Relaxed crystal structures

Ga4GeSb2Se (I-42m), relaxed in r2SCANh:
{"group": "I-42m", "cell": {"a": 5.933, "c": 11.874}, "sites": [["Ga", "8i", 0.2392, 0.2392, 0.1183], ["Ge", "2a", 0, 0, 0], ["Sb", "4d", 0, 0.5, 0.25], ["Se", "2b", 0, 0, 0.5]]}

Cu2InGaS4 (I-42m), relaxed in r2SCAN:
{"group": "I-42m", "cell": {"a": 5.426, "c": 10.771}, "sites": [["Cu", "4d", 0, 0.5, 0.25], ["In", "2a", 0, 0, 0], ["Ga", "2b", 0, 0, 0.5], ["S", "8i", 0.2348, 0.2348, 0.3671]]}

LiZn2GaS4 (I-42m), relaxed in r2SCAN:
{"group": "I-42m", "cell": {"a": 5.452, "c": 10.578}, "sites": [["Li", "2a", 0, 0, 0], ["Zn", "4d", 0, 0.5, 0.25], ["Ga", "2b", 0, 0, 0.5], ["S", "8i", 0.2413, 0.2413, 0.3751]]}
